Relaxed surfaces of Rb3AlP2 (Ibam)

Miller indices refer to the conventional cell with roughly a = 8.1 Å, b = 14.8 Å, c = 6.6 Å. A slab's termination, or an adsorbate's site, needn't be the most stable one. Unless it was free, the lattice is the bulk crystal's, which may come from another functional.

A (010) slab (2 Al, 4 P and 6 Rb atoms), relaxed in RPBE:
12
Lattice="6.7306 0 0 0 8.232 0 0 0 21.3756" pbc="T T F"
Rb 3.365 1.536 7.941
Rb 0 6.696 7.941
P 0 1.368 9.455
P 3.365 6.864 9.455
Al 1.683 0 10.688
Al 5.048 0 10.688
Rb 1.683 4.116 10.688
Rb 5.048 4.116 10.688
P 3.365 1.368 11.921
P 0 6.864 11.921
Rb 0 1.536 13.435
Rb 3.365 6.696 13.435

A (010) slab with O added as an adsorbate (2 Al, 1 O, 4 P and 6 Rb atoms), relaxed in RPBE with the first 8 atoms held:
13
Lattice="6.7306 0 0 0 8.232 0 0 0 21.3756" pbc="T T F"
Rb 3.365 1.536 6.691
Rb 0 6.696 6.691
P 0 1.368 8.205
P 3.365 6.864 8.205
Al 1.683 0 9.438
Al 5.048 0 9.438
Rb 1.683 4.116 9.438
Rb 5.048 4.116 9.438
P 0 6.846 10.619
P 3.366 1.183 10.894
O 3.367 2.813 11.189
Rb 6.724 1.499 12.202
Rb 3.363 6.347 12.157

A (010) slab with O added as an adsorbate (2 Al, 1 O, 4 P and 6 Rb atoms), relaxed in RPBE with the first 8 atoms held:
13
Lattice="6.7306 0 0 0 8.232 0 0 0 21.3756" pbc="T T F"
Rb 3.365 1.536 6.691
Rb 0 6.696 6.691
P 0 1.368 8.205
P 3.365 6.864 8.205
Al 1.683 0 9.438
Al 5.048 0 9.438
Rb 1.683 4.116 9.438
Rb 5.048 4.116 9.438
P 0.001 6.857 10.649
P 3.366 1.401 10.735
Rb 3.356 6.769 12.276
O 3.382 1.222 12.379
Rb 6.696 1.452 12.353

A (010) slab with CO added as an adsorbate (2 Al, 1 C, 1 O, 4 P and 6 Rb atoms), relaxed in RPBE with the first 8 atoms held:
14
Lattice="6.7306 0 0 0 8.232 0 0 0 21.3756" pbc="T T F"
Rb 3.365 1.536 6.691
Rb 0 6.696 6.691
P 0 1.368 8.205
P 3.365 6.864 8.205
Al 1.683 0 9.438
Al 5.048 0 9.438
Rb 1.683 4.116 9.438
Rb 5.048 4.116 9.438
P 0 6.902 10.649
P 3.356 1.295 10.674
C 3.07 2.877 11.954
Rb 3.373 6.47 12.246
Rb 0.029 1.675 12.275
O 4.089 3.464 12.357

A (010) slab with CO added as an adsorbate (2 Al, 1 C, 1 O, 4 P and 6 Rb atoms), relaxed in RPBE with the first 8 atoms held:
14
Lattice="6.7306 0 0 0 8.232 0 0 0 21.3756" pbc="T T F"
Rb 3.365 1.536 6.691
Rb 0 6.696 6.691
P 0 1.368 8.205
P 3.365 6.864 8.205
Al 1.683 0 9.438
Al 5.048 0 9.438
Rb 1.683 4.116 9.438
Rb 5.048 4.116 9.438
P 3.363 1.365 10.66
P 6.723 6.865 10.652
Rb 0.019 1.534 12.233
Rb 3.459 6.701 12.297
C 6.445 6.193 13.378
O 0.753 5.941 13.863

A (010) slab with CO added as an adsorbate (2 Al, 1 C, 1 O, 4 P and 6 Rb atoms), relaxed in RPBE with the first 8 atoms held:
14
Lattice="6.7306 0 0 0 8.232 0 0 0 21.3756" pbc="T T F"
Rb 3.365 1.536 6.691
Rb 0 6.696 6.691
P 0 1.368 8.205
P 3.365 6.864 8.205
Al 1.683 0 9.438
Al 5.048 0 9.438
Rb 1.683 4.116 9.438
Rb 5.048 4.116 9.438
P 3.366 1.386 10.66
P 0 6.865 10.655
Rb 0 1.503 12.235
Rb 3.365 6.715 12.264
C 3.375 1.325 13.672
O 3.376 2.42 14.07

A (010) slab (4 Al, 8 P and 12 Rb atoms), relaxed in r2SCAN+rVV10:
24
Lattice="6.5215 0 0 0 7.8953 0 0 0 28.4183" pbc="T T F"
Rb 3.261 1.606 7.924
Rb 0 6.289 7.924
P 0 1.324 9.318
P 3.261 6.571 9.318
Rb 1.63 3.948 10.548
Rb 4.891 3.948 10.548
Al 1.63 0 10.572
Al 4.891 0 10.572
P 3.261 1.328 11.828
P 0 6.567 11.828
Rb 0 1.698 13.184
Rb 3.261 6.198 13.184
Rb 3.261 2.25 15.234
Rb 0 5.645 15.234
P 0 2.619 16.591
P 3.261 5.276 16.591
Al 1.63 3.948 17.846
Al 4.891 3.948 17.846
Rb 1.63 0 17.87
Rb 4.891 0 17.87
P 3.261 2.623 19.1
P 0 5.272 19.1
Rb 0 2.342 20.494
Rb 3.261 5.553 20.494

A (010) slab with CO added as an adsorbate (4 Al, 1 C, 1 O, 8 P and 12 Rb atoms), relaxed in r2SCAN+rVV10 with the first 12 atoms held:
26
Lattice="6.5215 0 0 0 7.8953 0 0 0 28.4183" pbc="T T F"
Rb 3.261 1.606 6.674
Rb 0 6.289 6.674
P 0 1.324 8.068
P 3.261 6.571 8.068
Al 1.63 0 9.322
Al 4.891 0 9.322
Rb 1.63 3.948 9.298
Rb 4.891 3.948 9.298
P 3.261 1.328 10.578
P 0 6.567 10.578
Rb 0 1.698 11.934
Rb 3.261 6.198 11.934
Rb 3.256 2.205 13.957
Rb 6.519 5.649 14.008
P 3.249 5.283 15.297
P 6.51 2.644 15.395
Al 1.725 3.897 16.578
Al 4.782 3.912 16.593
Rb 4.854 0.016 16.662
Rb 1.621 7.886 16.739
P 6.503 5.15 17.803
P 3.25 2.637 17.886
C 6.28 6.665 18.965
Rb 6.481 2.113 19.33
O 0.803 7.263 19.343
Rb 3.255 5.673 19.394

A (010) slab with CO added as an adsorbate (4 Al, 1 C, 1 O, 8 P and 12 Rb atoms), relaxed in r2SCAN+rVV10 with the first 12 atoms held:
26
Lattice="6.5215 0 0 0 7.8953 0 0 0 28.4183" pbc="T T F"
Rb 3.261 1.606 6.674
Rb 0 6.289 6.674
P 0 1.324 8.068
P 3.261 6.571 8.068
Al 1.63 0 9.322
Al 4.891 0 9.322
Rb 1.63 3.948 9.298
Rb 4.891 3.948 9.298
P 3.261 1.328 10.578
P 0 6.567 10.578
Rb 0 1.698 11.934
Rb 3.261 6.198 11.934
Rb 3.254 2.227 13.978
Rb 0.001 5.622 13.972
P 3.255 5.268 15.322
P 6.52 2.614 15.367
Al 1.659 3.934 16.6
Al 4.861 3.932 16.592
Rb 4.879 7.89 16.627
Rb 1.632 7.886 16.653
P 6.515 5.258 17.829
P 3.261 2.616 17.855
Rb 6.513 2.346 19.33
Rb 3.359 5.513 19.426
C 6.309 5.337 20.398
O 0.829 5.246 20.922

A (010) slab with CO added as an adsorbate (4 Al, 1 C, 1 O, 8 P and 12 Rb atoms), relaxed in r2SCAN+rVV10 with the first 12 atoms held:
26
Lattice="6.5215 0 0 0 7.8953 0 0 0 28.4183" pbc="T T F"
Rb 3.261 1.606 6.674
Rb 0 6.289 6.674
P 0 1.324 8.068
P 3.261 6.571 8.068
Al 1.63 0 9.322
Al 4.891 0 9.322
Rb 1.63 3.948 9.298
Rb 4.891 3.948 9.298
P 3.261 1.328 10.578
P 0 6.567 10.578
Rb 0 1.698 11.934
Rb 3.261 6.198 11.934
Rb 3.264 2.263 13.979
Rb 0.004 5.663 13.988
P 0.006 2.632 15.344
P 3.266 5.294 15.358
Rb 4.893 0.027 16.646
Al 1.644 3.946 16.604
Al 4.887 3.945 16.603
Rb 1.638 0.027 16.651
P 0.004 5.296 17.842
P 3.266 2.639 17.865
Rb 0.004 2.382 19.354
Rb 3.272 5.525 19.363
C 0.064 5.145 20.579
O 0.092 6.223 20.999

A (121) slab (6 Al, 12 P and 18 Rb atoms), relaxed in r2SCAN+rVV10 with the first 14 atoms held:
36
Lattice="8.9053 0 0 1.112 10.1785 0 0 0 28.9231" pbc="T T F"
Rb 2.183 5.251 12.088
Rb 8.467 8.063 12.697
Rb 7.661 2.564 12.993
Al 4.172 2.677 13.427
Rb 4.728 7.766 13.427
P 5.215 0.494 13.802
P 1.957 2.938 14.438
P 5.193 4.635 14.485
P 1.935 7.079 15.121
Al 2.978 4.896 15.496
Rb 3.534 9.985 15.496
Rb 8.395 5.009 15.93
Rb 8.701 9.688 16.226
Rb 4.968 2.322 16.835
Rb 5.039 1.293 8.182
Rb 2.202 8.542 8.762
Rb 0.632 3.247 9.25
P 8.793 6.451 9.686
Al 7.625 8.428 9.706
P 7.504 0.35 10.233
P 5.375 8.783 10.241
Rb 5.773 5.396 10.547
P 4.075 2.591 10.99
Al 5.263 0.536 11.37
Rb 1.811 0.457 11.956
Rb 5.339 7.116 16.967
Al 1.888 7.037 17.553
P 3.075 4.982 17.933
Rb 1.377 2.177 18.376
P 8.551 7.223 18.69
P 2.887 8.969 18.682
P 7.263 1.122 19.237
Al 9.542 9.324 19.217
Rb 6.518 4.326 19.673
Rb 6.06 9.21 20.161
Rb 2.111 6.28 20.741

A (110) slab (4 Al, 8 P and 12 Rb atoms), relaxed in r2SCAN+rVV10:
24
Lattice="6.5205 0 0 3.2602 8.2871 0 0 0 29.7829" pbc="T T F"
Rb 4.795 8.069 8.16
Rb 3.398 3.013 8.702
P 6.526 2.184 9.664
P 3.253 0.106 10.877
Rb 3.128 7.041 11.24
Al 1.625 1.826 11.437
Al 4.898 1.824 11.447
Rb 6.512 4.935 11.467
P 3.267 3.591 11.943
P 6.516 1.395 13.222
Rb 3.247 0.363 14.169
Rb 1.633 3.757 14.89
Rb 4.888 3.763 14.893
Rb 3.274 7.157 15.614
P 6.524 6.126 16.56
P 3.254 3.93 17.84
Rb 6.529 2.585 18.316
Al 4.895 5.694 18.346
Al 8.143 5.696 18.336
Rb 3.393 0.48 18.543
P 3.267 7.414 18.905
P 6.515 5.336 20.119
Rb 3.123 4.507 21.081
Rb 4.985 7.739 21.623

A (011) slab (4 Al, 8 P and 12 Rb atoms), relaxed in r2SCAN+rVV10 with the first 10 atoms held:
24
Lattice="7.8945 0 0 -3.9472 7.9827 0 0 0 26.773" pbc="T T F"
Rb -1.692 7.71 11.48
Al 0 4.654 11.899
Rb 3.947 4.654 11.899
Rb 6.203 1.598 12.317
P 1.322 2.836 12.871
P -1.322 5.14 13.902
Rb 1.692 6.378 14.456
Al 0 3.322 14.874
Rb 3.947 3.322 14.874
Rb 1.692 0.267 15.293
Rb 4.703 5.426 7.5
P -1.159 7.808 8.099
Rb 5.932 0.808 8.482
Rb 1.772 2.837 9.34
Al -0.268 6.077 9.259
P -1.316 4.065 9.902
P 1.406 6.375 10.884
P 6.488 1.601 15.889
P 1.316 3.911 16.871
Rb -1.772 5.14 17.433
Al 0.268 1.9 17.514
Rb 1.963 7.169 18.291
P 1.159 0.169 18.674
Rb 3.192 2.551 19.273

A (141) slab (8 Al, 16 P and 24 Rb atoms), relaxed in r2SCAN+rVV10 with the first 24 atoms held:
48
Lattice="10.2391 0 0 3.1852 12.4174 0 0 0 30.2546" pbc="T T F"
Rb 2.005 1.223 12.915
Al 7.125 1.223 12.915
P 10.291 11.201 13.124
Rb 1.304 4.94 13.454
Rb 8.5 8.178 13.639
P 6.177 10.528 13.612
P 9.182 2.299 13.693
Rb 6.859 4.649 13.665
Rb 3.815 7.888 13.85
P 5.068 1.627 14.18
Rb 3.114 11.605 14.39
Al 8.234 11.605 14.39
Al 6.158 9.569 15.865
Rb 11.277 9.569 15.865
P 6.139 7.13 16.074
Rb 7.391 0.869 16.404
Rb 2.706 0.578 16.615
Rb 4.348 4.108 16.589
P 2.024 6.457 16.562
P 8.215 10.646 16.643
Rb 9.902 3.817 16.8
P 4.101 9.974 17.13
Al 4.081 7.534 17.34
Rb 9.201 7.534 17.34
Rb 8.521 3.739 8.25
P 0.906 2.849 10.178
Rb 4.164 3.548 10.243
Al 11.211 5.167 10.357
Rb 5.916 7.539 10.587
Rb 10.654 8.642 10.607
Rb 12.667 12.306 10.642
P 7.134 2.098 10.675
P 2.809 6.499 10.753
Rb 7.929 12.173 10.999
P 9.015 5.702 11.08
Al 9.101 3.224 11.452
Al 2.105 5.533 18.803
P 2.192 3.054 19.175
Rb 6.462 9.002 19.255
P 8.397 2.258 19.502
Rb 0.552 0.115 19.648
P 4.072 6.659 19.579
Rb 11.963 8.869 19.613
Rb 5.29 1.218 19.668
Al 10.234 3.59 19.897
Rb 7.042 5.209 20.012
P 10.3 5.908 20.076
Rb 2.686 5.018 22.005

A (112) slab (12 Al, 24 P and 36 Rb atoms), relaxed in r2SCAN+rVV10:
72
Lattice="8.9053 0 0 -0.4802 14.273 0 0 0 33.81" pbc="T T F"
Rb 0.03 13.56 7.702
Rb 8.623 5.77 8.123
P 1.993 8.456 8.472
Rb 4.972 10.312 8.753
P -0.023 2.372 9.285
Rb 3.089 4.075 9.738
Al 1.546 10.189 9.835
Al 6.925 3.181 10.18
P 8.405 11.229 10.285
Rb 6.945 14.067 10.701
Rb 4.076 7.472 10.777
P 6.611 5.396 10.865
Rb 2.06 14.189 10.883
P 5.211 2.075 11.351
Rb -0.152 7.929 11.385
P 2.903 10.898 11.656
Al 5.346 4.2 12.55
Al 0.612 11.422 12.459
Rb 0.2 3.701 12.594
Rb 6.047 11.461 12.902
P 3.229 5.177 13.213
P 0.321 13.525 13.642
Rb 6.959 0.925 13.882
Rb 2.687 8.362 13.852
Rb 6.256 7.276 13.989
Rb 3.219 1.903 14.07
P -0.236 9.965 14.247
P 6.363 4.087 14.782
Rb 2.909 12.016 15.029
Al 8.366 12.113 15.431
Al 4.168 4.972 15.452
Rb 0.678 5.563 15.743
P 6.124 12.725 16.187
Rb 0.539 1.084 16.714
P 4.159 7.063 16.712
Rb 5.655 1.589 16.886
Rb 1.495 9.07 16.924
P 2.991 3.597 17.098
Rb 6.611 9.575 17.097
P 0.546 12.207 17.623
Rb 6.472 5.096 18.067
Al 2.982 5.687 18.358
Al 7.209 12.819 18.379
Rb 3.761 12.916 18.781
P 0.788 6.572 19.028
P 7.386 0.694 19.563
Rb 3.931 8.756 19.74
Rb 0.894 3.383 19.821
Rb 0.191 9.734 19.928
Rb 4.463 2.297 19.958
P 6.349 11.407 20.168
P 3.921 5.482 20.597
Rb 0.623 13.471 20.908
Rb 6.95 6.958 21.216
Al 1.804 6.46 21.26
Al 6.058 13.51 21.351
P 3.767 14.035 22.154
Rb 7.302 2.731 22.425
P 1.939 8.585 22.459
P 0.539 5.263 22.945
Rb 4.61 10.743 22.927
Rb 3.074 3.187 23.033
Rb -0.276 10.865 23.109
P 7.17 13.703 23.525
Al 0.225 7.479 23.63
Al 5.604 0.47 23.975
Rb 4.062 6.585 24.072
P 7.173 8.287 24.525
Rb 2.178 0.347 25.057
P 5.157 2.203 25.338
Rb 7.432 4.89 25.687
Rb 6.64 11.373 26.108

A (332) slab (12 Al, 24 P and 36 Rb atoms), relaxed in r2SCAN+rVV10 with the first 32 atoms held:
72
Lattice="12.8194 0 0 5.8528 15.5064 0 0 0 29.7943" pbc="T T F"
Rb 6.151 6.126 12.41
P 17.09 12.235 12.524
P 13.789 14.827 12.516
Al 13.23 6.693 13.01
Al 16.156 14.446 13.01
P 2.779 6.313 13.505
P 12.297 8.904 13.496
Rb 10.416 15.014 13.611
Rb 10.027 2.366 13.758
Rb 4.113 3.286 13.954
Rb 7.04 11.039 13.954
Rb 13.945 11.959 14.15
Rb 6.59 14.818 14.297
P 11.676 5.421 14.411
P 8.375 8.013 14.403
Al 10.743 7.632 14.897
Al 13.669 15.385 14.897
P 6.883 2.09 15.383
P 16.037 15.005 15.392
Rb 5.002 8.199 15.498
Rb 10.466 11.058 15.645
Rb 1.626 4.225 15.841
Rb 4.552 11.978 15.841
Rb 8.532 5.145 16.037
Rb 13.995 8.004 16.184
P 2.961 1.198 16.29
P 12.115 14.113 16.298
Al 5.329 0.818 16.784
Al 8.255 8.571 16.784
P 10.623 8.19 17.278
P 7.322 10.782 17.27
Rb 12.408 1.385 17.385
Rb 6.79 7.105 7.541
Rb 1.976 4.664 8.07
Rb 13.998 8.427 8.809
P 7.528 4.767 9.575
P 4.131 7.015 9.553
Al 5.249 4.917 9.655
Rb 15.287 13.923 9.844
Rb 2.101 0.449 9.882
Rb 10.573 3.476 9.877
Rb 6.198 10.192 10.493
P 3.673 3.513 10.635
P 13.195 5.939 10.663
Al 2.721 5.734 11.159
Rb 6.668 2.057 11.349
P 8.036 13.04 11.372
P 11.812 0.229 11.467
Rb 10.946 11.52 11.505
Al 5.83 13.61 11.479
Rb 10.014 6.918 11.644
Rb 15.381 9.246 12.051
Rb 13.518 3.21 12.49
Rb 5.052 4.342 17.375
P 16.261 9.746 18.105
Rb 8.546 0.75 18.152
P 6.76 7.317 18.332
Al 5.704 9.456 18.253
Rb 9.079 13.869 18.307
Rb 13.783 11.898 18.37
Al 3.023 1.856 18.631
Rb 12.033 5.675 18.765
P 5.375 1.534 19.071
P 2.153 4.092 19.18
Rb 9.052 9.276 19.888
Rb 8.012 4.17 20.009
Rb 3.714 7.052 19.957
Al 13.34 2.691 20.121
P 11.042 2.84 20.139
P 1.598 0.626 20.153
Rb 17.513 15.452 21.515
Rb 3.857 2.284 21.806

A (332) slab (12 Al, 24 P and 36 Rb atoms), relaxed in r2SCAN+rVV10 with the first 32 atoms held:
72
Lattice="12.8194 0 0 5.8528 15.5064 0 0 0 29.7943" pbc="T T F"
Rb 6.151 6.126 12.41
P 17.09 12.235 12.524
P 13.789 14.827 12.516
Al 13.23 6.693 13.01
Al 16.156 14.446 13.01
P 2.779 6.313 13.505
P 12.297 8.904 13.496
Rb 10.416 15.014 13.611
Rb 10.027 2.366 13.758
Rb 4.113 3.286 13.954
Rb 7.04 11.039 13.954
Rb 13.945 11.959 14.15
Rb 6.59 14.818 14.297
P 11.676 5.421 14.411
P 8.375 8.013 14.403
Al 10.743 7.632 14.897
Al 13.669 15.385 14.897
P 6.883 2.09 15.383
P 16.037 15.005 15.392
Rb 5.002 8.199 15.498
Rb 10.466 11.058 15.645
Rb 1.626 4.225 15.841
Rb 4.552 11.978 15.841
Rb 8.532 5.145 16.037
Rb 13.995 8.004 16.184
P 2.961 1.198 16.29
P 12.115 14.113 16.298
Al 5.329 0.818 16.784
Al 8.255 8.571 16.784
P 10.623 8.19 17.278
P 7.322 10.782 17.27
Rb 12.408 1.385 17.385
Rb 6.806 7.091 7.54
Rb 1.979 4.664 8.068
Rb 14.013 8.411 8.724
P 7.531 4.757 9.586
P 4.141 7.009 9.555
Al 5.252 4.911 9.659
Rb 15.283 13.902 9.842
Rb 2.102 0.443 9.877
Rb 10.575 3.475 9.864
Rb 6.184 10.2 10.475
P 3.669 3.509 10.636
P 13.2 5.956 10.662
Al 2.725 5.735 11.156
Rb 6.659 2.041 11.327
P 8.038 13.041 11.383
P 11.812 0.229 11.47
Rb 10.95 11.505 11.463
Al 5.832 13.611 11.483
Rb 10.018 6.922 11.634
Rb 15.359 9.241 12.011
Rb 13.519 3.214 12.479
Rb 5.053 4.34 17.372
Rb 8.549 0.774 18.146
P 16.267 9.745 18.113
P 6.766 7.317 18.338
Al 5.708 9.454 18.257
Rb 9.082 13.87 18.309
Rb 13.851 11.976 18.365
Al 3.023 1.855 18.631
Rb 12.039 5.683 18.778
P 5.376 1.532 19.072
P 2.157 4.093 19.182
Rb 9.056 9.286 19.889
Rb 8.014 4.184 20.015
Rb 3.718 7.05 19.961
Al 13.341 2.692 20.121
P 11.044 2.848 20.139
P 1.596 0.626 20.153
Rb 17.511 15.462 21.519
Rb 3.858 2.279 21.807

A (101) slab (6 Al, 12 P and 18 Rb atoms), relaxed in r2SCAN+rVV10 with the first 24 atoms held:
36
Lattice="8.9053 0 0 -3.019 8.378 0 0 0 33.1365" pbc="T T F"
P 1.325 4.081 12.383
Rb 4.336 1.617 12.618
Rb 0.597 0.849 12.798
Al 3.54 5.038 12.798
Rb -1.877 5.45 12.977
P 3.69 7.447 13.213
P 4.583 4.329 14.896
Rb 1.245 6.326 15.132
Rb 1.79 2.548 15.311
Al 4.734 6.737 15.311
Rb 6.957 1.781 15.491
P -1.957 7.695 15.727
P 3.712 7.478 17.41
Rb 6.723 5.014 17.645
Al 0.041 0.058 17.825
Rb 2.984 4.247 17.825
Rb 3.53 0.469 18.005
P 0.191 2.467 18.24
P -1.935 7.726 19.924
Rb 6.651 1.345 20.159
Al 1.234 1.757 20.339
Rb 4.177 5.946 20.339
Rb 0.439 5.179 20.518
P 3.449 2.715 20.754
Rb 4.751 2.441 8.168
Rb 5.406 7.517 9.82
P 2.369 0.973 9.856
Rb 1.548 6.746 10.453
Al 2.465 3.127 10.623
P 4.422 4.442 10.608
P 0.352 2.354 22.529
Al 2.309 3.668 22.513
Rb 3.226 0.049 22.684
P 2.405 5.822 23.28
Rb 5.255 7.656 23.316
Rb 0.024 4.354 24.968
